Relaxed structures: amorphous Hf89Nb11 oxide

A learned potential made each cell by melting and quenching, and DFT then relaxed it at 0 K.

A cell of the glass, with its volume free (Hf30Nb2O65), relaxed in r2SCAN+rVV10:
97
Lattice="10.431 0 0 0 10.431 0 0 0 10.431" pbc="T T T"
O 1.214 0.685 0.164
O 5.785 4.429 0.35
O 5.449 7.289 0.28
O 9.74 5.064 0.387
Nb 1.082 4.266 0.483
Hf 1.421 9.019 0.532
Hf 8.511 9.219 0.534
O 6.243 10.007 0.544
O 3.563 10.185 0.572
O 2.769 2.637 0.755
Hf 7.889 4.278 0.77
O 2.794 5.09 0.904
O 5.245 1.949 1.193
O 7.646 2.332 1.312
O 10.153 8.163 1.421
O 0.239 2.883 1.548
Hf 4.367 3.716 1.578
O 9.15 0.183 1.907
O 2.603 7.976 1.942
Hf 1.562 1.437 2.109
Hf 5.202 0.251 2.183
O 7.341 5.676 2.23
Hf 6.039 7.306 2.291
O 7.659 8.441 2.28
O 0.813 5.238 2.447
O 1.199 9.901 2.609
Hf 2.529 6.22 2.663
O 4.507 5.682 2.797
O 4.759 8.793 3.021
O 3.416 0.753 3.111
Hf 8.422 1.675 3.082
O 8.811 3.795 3.122
O 2.29 3.154 3.227
Hf 9.709 9.039 3.331
O 4.843 3.236 3.501
O 6.538 0.908 3.581
O 0.068 1.651 3.694
Hf 0.351 3.739 3.79
Hf 2.781 9.16 3.778
Hf 8.234 5.607 4.088
O 1.955 7.241 4.303
O 9.278 7.345 4.313
O 6.384 6.748 4.374
O 8.729 10.413 4.448
Hf 5.223 4.886 4.659
Hf 3.286 2.196 4.782
O 10.046 5.141 5.038
O 0.481 9.196 5.134
O 2.132 0.533 5.234
O 8.398 2.154 5.359
O 7.132 4.459 5.352
O 3.848 9.013 5.549
O 1.164 2.876 5.584
Hf 6.905 0.683 5.658
Hf 10.259 0.845 5.73
O 4.169 6.218 5.671
O 4.893 1.382 5.835
O 3.967 3.784 5.827
Hf 0.422 7.037 5.76
O 6.792 9.137 5.872
Hf 5.342 7.698 6.094
O 1.542 5.491 6.767
Hf 2.435 9.736 6.853
O 8.768 10.277 7.049
Hf 8.016 3.407 7.141
O 1.77 7.925 7.111
O 9.503 7.434 7.283
O 6.742 1.806 7.434
O 9.8 2.232 7.39
Hf 4.836 2.881 7.431
Hf 0.961 3.681 7.435
O 6.821 6.977 7.36
O 0.91 0.372 7.595
O 2.765 2.509 7.745
O 6.231 4.312 7.724
O 9.492 4.711 7.71
Nb 7.818 8.7 7.666
O 4.518 7.479 8.12
Hf 2.671 6.456 8.247
O 3.514 10.211 8.422
O 6.262 9.438 8.46
O 3.947 4.931 8.63
Hf 5.745 5.842 9.024
Hf 9.455 6.224 9.005
Hf 10.089 0.952 9.071
O 4.814 1.961 9.23
O 1.093 5.562 9.297
O 0.869 2.871 9.41
O 8.001 3.026 9.374
O 8.223 7.926 9.438
Hf 2.872 1.459 9.486
O 7.676 5.573 9.615
O 8.278 0.404 9.699
O 2.605 7.93 9.742
Hf 4.654 8.951 9.72
O 10.302 9.377 9.657
Hf 6.693 1.619 10.02
